Relaxed point defects in Ag2GeSe2S (Cmc21)

Each is one defect in a periodic cell, named by the atoms that it adds and removes. Nearby atoms may have rearranged, and its site needn't be the most stable one. Unless it was free, the lattice is the bulk crystal's, which may come from another functional.

As in place of one Se atom (Ag16AsGe8S8Se15, charge -1), relaxed in r2SCAN+rVV10:
48
Lattice="0 7.2202 -6.5637 0 7.2202 6.5637 12.0961 0 0" pbc="T T T"
S 6.073 8.2 -4.345
Se 4.067 5.005 -3.978
As 2.105 8.486 -4.025
Se 10.109 8.66 -3.988
Se 8.033 4.986 -3.939
Ge 0.129 9.562 -3.556
Ge 6.048 6.075 -3.439
Ag 10.426 6.176 -3.302
Ag 4.25 9.681 -3.311
Ag 7.721 9.744 -3.26
Ag 1.626 6.157 -3.237
S 0.012 2.664 -1.119
S 6.056 6.261 -1.076
S 0.031 9.88 -1.092
Se 4.07 2.2 -0.662
Se 8.036 2.217 -0.7
Se 1.99 5.832 -0.671
Se 10.137 5.861 -0.711
Se 8.046 9.436 -0.685
Se 4.086 9.472 -0.69
Se 1.954 13.09 -0.747
Se 10.142 13.069 -0.667
Ge 6.059 1.139 -0.143
Ge 0.006 4.763 -0.132
Ge 6.051 8.389 -0.144
Ge 0.02 11.945 -0.145
Ag 10.463 1.134 -0.005
Ag 4.389 4.712 -0.002
Ag 7.754 4.726 -0.012
Ag 1.679 8.348 0.006
Ag 10.496 8.354 -0.018
Ag 7.774 11.938 0.026
Ag 4.315 11.992 -0.024
Ag 1.56 1.129 0.086
S 12.035 4.545 2.178
S 5.996 8.21 2.212
S 0.004 11.821 2.21
Se 4.08 4.982 2.598
Se 8.02 5.007 2.589
Se 1.961 8.588 2.611
Se 10.107 8.583 2.569
Ge 6.041 6.086 3.133
Ge 12.074 9.696 3.103
Ag 1.638 6.055 3.22
Ag 10.422 6.094 3.313
Ag 7.717 9.695 3.272
Ag 4.346 9.75 3.335
S 6.08 6.236 5.506

As in place of one Se atom (Ag16AsGe8S8Se15, charge +1), loosely relaxed in r2SCAN+rVV10:
48
Lattice="0 7.2202 -6.5637 0 7.2202 6.5637 12.0961 0 0" pbc="T T T"
S 5.989 8.211 -4.289
Se 10.105 8.695 -4.015
Se 4.053 5.005 -3.883
Se 8.017 5.012 -3.931
As 2.174 8.796 -3.936
Ag 1.54 6.399 -3.678
Ge 0.024 9.734 -3.479
Ge 6.042 6.096 -3.373
Ag 10.408 6.208 -3.371
Ag 7.695 9.722 -3.241
Ag 4.391 9.858 -3.105
S 12.072 9.799 -1.089
S 0.181 2.546 -1.046
Se 1.908 5.816 -1.047
S 6.038 6.26 -1.013
Se 1.982 12.895 -0.869
Se 10.102 5.762 -0.788
Se 8.036 9.453 -0.663
Se 10.143 13.061 -0.702
Se 3.958 2.19 -0.551
Se 7.985 2.215 -0.621
Se 4.069 9.456 -0.571
Ge 12.089 4.71 -0.233
Ge 12.081 11.897 -0.177
Ge 6.006 1.134 -0.078
Ag 4.217 4.768 -0.08
Ag 10.394 8.247 -0.057
Ge 6.066 8.379 -0.073
Ag 10.505 1.123 -0.015
Ag 7.723 4.73 0.045
Ag 1.639 8.162 -0.04
Ag 7.747 11.959 0.046
Ag 4.38 11.954 0.116
Ag 1.784 0.654 0.382
S 12.094 4.65 2.122
S 12.067 11.794 2.188
S 6.048 8.274 2.295
Se 4.098 5.051 2.533
Se 10.152 8.618 2.545
Se 2.004 8.654 2.493
Se 8.01 5.007 2.634
Ag 1.717 6.177 3.139
Ge 6.055 6.142 3.161
Ge 0.028 9.67 3.163
Ag 10.385 6.124 3.273
Ag 4.286 9.727 3.439
Ag 7.83 9.727 3.357
S 6.027 6.246 5.531

As in place of one Se atom (Ag16AsGe8S8Se15, atomic moments summing to 0.7 μB), relaxed in r2SCAN+rVV10:
48
Lattice="0 7.2202 -6.5637 0 7.2202 6.5637 12.0961 0 0" pbc="T T T"
S 6.048 8.198 -4.324
Se 4.08 4.974 -3.963
As 2.113 8.567 -4.025
Se 10.114 8.647 -3.963
Se 8.029 4.976 -3.948
Ge 0.075 9.645 -3.505
Ge 6.054 6.073 -3.429
Ag 1.667 6.178 -3.374
Ag 10.415 6.146 -3.317
Ag 4.261 9.711 -3.253
Ag 7.708 9.747 -3.262
S 0.033 2.632 -1.09
S 6.06 6.257 -1.069
S 0.036 9.854 -1.099
Se 1.974 5.843 -0.79
Se 1.988 13.016 -0.774
Se 8.023 2.216 -0.677
Se 10.117 5.843 -0.726
Se 8.042 9.447 -0.686
Se 4.081 9.458 -0.667
Se 10.143 13.074 -0.685
Se 4.05 2.239 -0.595
Ge 12.094 4.766 -0.18
Ge 0.014 11.949 -0.172
Ge 6.051 1.137 -0.111
Ge 6.063 8.379 -0.137
Ag 1.638 1.021 0.044
Ag 10.469 1.131 0.035
Ag 7.736 4.723 0.005
Ag 4.367 4.773 0.027
Ag 1.677 8.315 0.01
Ag 10.474 8.336 -0.047
Ag 4.364 11.959 0.011
Ag 7.76 11.952 0.018
S 12.053 4.579 2.147
S 5.998 8.225 2.228
S 12.082 11.795 2.19
Se 10.115 8.595 2.546
Se 4.071 5.004 2.611
Se 8.018 5.012 2.597
Se 1.974 8.598 2.592
Ge 6.043 6.102 3.137
Ge 12.084 9.677 3.109
Ag 1.633 6.091 3.211
Ag 10.419 6.113 3.296
Ag 7.735 9.689 3.298
Ag 4.322 9.717 3.397
S 6.062 6.252 5.504

One Ag vacancy (Ag23Ge12S12Se24), relaxed in r2SCAN+rVV10:
71
Lattice="12.0961 0 0 -6.048 -10.8304 0 -12.0961 -21.6607 -13.1274" pbc="T T T"
Ag -4.308 -24.151 -13.069
S -6.104 -27.886 -10.937
S -12.013 -24.324 -10.918
S -6.025 -20.689 -10.893
Se -10.21 -20.214 -10.937
Se -14.033 -27.546 -10.626
Se -8.005 -23.853 -10.59
Se -1.951 -20.267 -10.596
Se -10.126 -27.523 -10.539
Se -4.041 -23.866 -10.486
Ge 0.033 -19.177 -10.067
Ge -12.102 -26.425 -10.022
Ge -6.036 -22.79 -9.999
Ag -4.298 -26.421 -9.928
Ag -1.578 -22.744 -9.863
Ag -10.347 -22.563 -9.887
Ag -7.952 -19.279 -9.917
Ag -7.779 -26.327 -9.824
Ag -4.302 -19.19 -9.795
S 0.042 -19.019 -7.683
S -6.081 -15.418 -7.651
S -6.076 -22.646 -7.627
Se -8.019 -19.459 -7.31
Se 1.975 -15.82 -7.311
Se -4.06 -12.261 -7.329
Se 4.106 -12.206 -7.274
Se -4.061 -19.499 -7.212
Se -1.961 -15.871 -7.246
Ge -6.063 -20.552 -6.702
Ge 0.031 -16.938 -6.723
Ge -6.034 -13.318 -6.726
Ag -10.402 -20.605 -6.591
Ag -7.77 -16.976 -6.559
Ag -4.406 -16.984 -6.592
Ag 1.704 -13.332 -6.563
Ag -1.583 -20.561 -6.503
Ag -1.697 -13.374 -6.51
S 0.077 -17.066 -4.356
S -5.995 -13.452 -4.356
S -0.096 -9.85 -4.335
Se -4.074 -16.663 -4.006
Se -7.998 -16.638 -3.979
Se 1.988 -12.981 -3.989
Se -4.075 -9.424 -4.022
Se -1.977 -13.043 -3.934
Se 4.094 -9.366 -3.943
Ge -6.023 -15.551 -3.427
Ge -0.003 -11.946 -3.396
Ge 6.088 -8.315 -3.365
Ag -1.662 -15.568 -3.307
Ag 4.423 -11.877 -3.267
Ag 1.609 -8.321 -3.275
Ag 1.721 -15.47 -3.248
Ag -4.361 -11.881 -3.152
Ag -1.748 -8.266 -3.11
S 0.011 -4.571 -1.076
S 0.005 -11.845 -1.041
S 6.285 -8.209 -1.048
Se 1.976 -8.654 -0.707
Se 4.081 -5.035 -0.724
Se 8.034 -4.983 -0.672
Se 10.144 -1.379 -0.686
Se -2.067 -8.802 -0.592
Se 1.882 -1.15 -0.574
Ge 6.064 -6.116 -0.173
Ge 0.04 -2.449 -0.152
Ge -0.007 -9.723 -0.144
Ag 4.481 -9.668 -0.074
Ag -1.683 -6.265 -0.138
Ag 4.13 -2.48 -0.107
Ag 1.681 -6.153 -0.004
